Relaxed surfaces of FeMn2AlGa2 (Pmm2)

Miller indices refer to the conventional cell with roughly a = 2.7 Å, b = 3.7 Å, c = 8.2 Å. A slab's termination, or an adsorbate's site, needn't be the most stable one. Unless it was free, the lattice is the bulk crystal's, which may come from another functional.

A (110) slab with H added as an adsorbate (8 Al, 8 Fe, 16 Ga, 1 H and 16 Mn atoms), relaxed in r2SCAN with the first 24 atoms held:
49
Lattice="8.1579 0 0 0 9.152 0 0 0 20.8506" pbc="T T F"
Ga 4.05 3.921 5.669
Ga 6.86 3.941 5.722
Ga 4.05 8.497 5.669
Ga 6.86 8.517 5.722
Mn 2.675 1.637 5.815
Mn 5.474 1.632 5.775
Al 1.284 3.937 5.797
Mn 2.675 6.213 5.815
Mn 5.474 6.208 5.775
Al 1.284 8.513 5.797
Fe 8.153 1.707 6.091
Fe 8.153 6.283 6.091
Ga 4.063 0.913 8.022
Ga 4.063 5.489 8.022
Al 1.339 0.938 8.083
Ga 6.813 0.929 8.071
Mn 2.692 3.225 8.091
Mn 5.471 3.225 8.084
Fe 0.01 3.254 8.112
Al 1.339 5.514 8.083
Ga 6.813 5.505 8.071
Fe 0.01 7.83 8.112
Mn 2.692 7.801 8.091
Mn 5.471 7.801 8.084
Al 1.333 2.609 10.239
Fe 0.008 4.865 10.236
Fe 0.011 0.31 10.252
Mn 2.683 0.326 10.263
Mn 5.468 0.326 10.266
Ga 4.065 2.634 10.333
Ga 6.821 2.62 10.305
Mn 2.691 4.891 10.253
Mn 5.474 4.915 10.254
Al 1.33 7.181 10.264
Ga 4.056 7.214 10.326
Ga 6.817 7.206 10.283
Fe 0.038 1.826 12.309
Fe 8.145 6.403 12.276
Mn 2.662 1.915 12.493
Al 1.288 4.223 12.522
Mn 2.675 6.488 12.525
Al 1.286 8.738 12.54
Mn 5.484 1.924 12.587
Ga 6.834 4.213 12.619
Mn 5.463 6.507 12.562
Ga 6.86 8.756 12.632
Ga 4.056 4.215 12.66
Ga 4.041 8.796 12.675
H 1.193 2.483 13.403

A (110) slab with H added as an adsorbate (8 Al, 8 Fe, 16 Ga, 1 H and 16 Mn atoms, net moment 0.3 μB), relaxed in r2SCAN with the first 24 atoms held:
49
Lattice="8.1579 0 0 0 9.152 0 0 0 20.8506" pbc="T T F"
Ga 4.05 3.921 5.669
Ga 6.86 3.941 5.722
Ga 4.05 8.497 5.669
Ga 6.86 8.517 5.722
Mn 2.675 1.637 5.815
Mn 5.474 1.632 5.775
Al 1.284 3.937 5.797
Mn 2.675 6.213 5.815
Mn 5.474 6.208 5.775
Al 1.284 8.513 5.797
Fe 8.153 1.707 6.091
Fe 8.153 6.283 6.091
Ga 4.063 0.913 8.022
Ga 4.063 5.489 8.022
Al 1.339 0.938 8.083
Ga 6.813 0.929 8.071
Mn 2.692 3.225 8.091
Mn 5.471 3.225 8.084
Fe 0.01 3.254 8.112
Al 1.339 5.514 8.083
Ga 6.813 5.505 8.071
Fe 0.01 7.83 8.112
Mn 2.692 7.801 8.091
Mn 5.471 7.801 8.084
Fe 0.007 0.3 10.237
Fe 0.011 4.864 10.244
Mn 2.699 0.315 10.286
Mn 5.461 0.318 10.291
Al 1.344 2.603 10.278
Ga 4.062 2.634 10.324
Ga 6.808 2.615 10.289
Mn 2.686 4.896 10.254
Mn 5.477 4.897 10.261
Al 1.334 7.188 10.262
Ga 4.063 7.182 10.269
Ga 6.816 7.198 10.274
Fe 8.149 1.853 12.268
Fe 8.148 6.41 12.264
Mn 2.659 6.492 12.509
Al 1.278 8.771 12.541
Mn 2.691 1.926 12.553
Mn 5.464 1.932 12.585
Al 1.292 4.186 12.558
Ga 4.048 4.249 12.648
Ga 6.855 4.179 12.642
Mn 5.485 6.493 12.562
Ga 4.047 8.729 12.583
Ga 6.855 8.769 12.612
H 4.065 1.343 13.546

A (110) slab (8 Al, 8 Fe, 16 Ga and 16 Mn atoms), relaxed in r2SCAN with the first 24 atoms held:
48
Lattice="8.1579 0 0 0 9.152 0 0 0 20.8506" pbc="T T F"
Ga 4.05 3.921 5.669
Ga 6.86 3.941 5.722
Ga 4.05 8.497 5.669
Ga 6.86 8.517 5.722
Mn 2.675 1.637 5.815
Mn 5.474 1.632 5.775
Al 1.284 3.937 5.797
Mn 2.675 6.213 5.815
Mn 5.474 6.208 5.775
Al 1.284 8.513 5.797
Fe 8.153 1.707 6.091
Fe 8.153 6.283 6.091
Ga 4.063 0.913 8.022
Ga 4.063 5.489 8.022
Al 1.339 0.938 8.083
Ga 6.813 0.929 8.071
Mn 2.692 3.225 8.091
Mn 5.471 3.225 8.084
Fe 0.01 3.254 8.112
Al 1.339 5.514 8.083
Ga 6.813 5.505 8.071
Fe 0.01 7.83 8.112
Mn 2.692 7.801 8.091
Mn 5.471 7.801 8.084
Fe 0.01 0.302 10.241
Fe 0.01 4.877 10.239
Mn 2.691 0.331 10.258
Mn 5.472 0.331 10.265
Al 1.339 2.617 10.267
Ga 4.063 2.643 10.329
Ga 6.814 2.628 10.279
Mn 2.691 4.907 10.258
Mn 5.473 4.908 10.265
Al 1.339 7.193 10.267
Ga 4.063 7.219 10.33
Ga 6.814 7.204 10.279
Fe 8.153 1.85 12.263
Fe 8.152 6.425 12.261
Mn 2.676 1.921 12.535
Mn 2.677 6.497 12.535
Mn 5.475 1.926 12.574
Al 1.287 4.197 12.55
Ga 6.863 4.192 12.63
Mn 5.475 6.499 12.577
Al 1.285 8.771 12.553
Ga 6.861 8.769 12.632
Ga 4.053 4.214 12.682
Ga 4.053 8.79 12.68
